Relaxed crystal structures

SrTa2Sb2O9 (Fmm2), relaxed in r2SCAN:
{"group": "Fmm2", "cell": {"a": 5.55, "b": 24.815, "c": 5.669}, "sites": [["Sr", "4a", 0, 0, 0], ["Ta", "8c", 0, 0.0833, 0.4974], ["Sb", "8c", 0, 0.2017, 0.8468], ["O", "4a", 0, 0, 0.52], ["O", "8b", 0.25, 0.25, 0.2038], ["O", "8c", 0, 0.1594, 0.5332], ["O", "16e", 0.2496, 0.0751, 0.7628]]}

SrTa2Sb2O9 (Fmm2), relaxed in PBEsol:
{"group": "Fmm2", "cell": {"a": 5.532, "b": 24.793, "c": 5.64}, "sites": [["Sr", "4a", 0, 0, 0], ["Ta", "8c", 0, 0.0831, 0.4986], ["Sb", "8c", 0, 0.2019, 0.8511], ["O", "4a", 0, 0, 0.5207], ["O", "8b", 0.25, 0.25, 0.1974], ["O", "8c", 0, 0.1594, 0.533], ["O", "16e", 0.249, 0.0748, 0.7632]]}
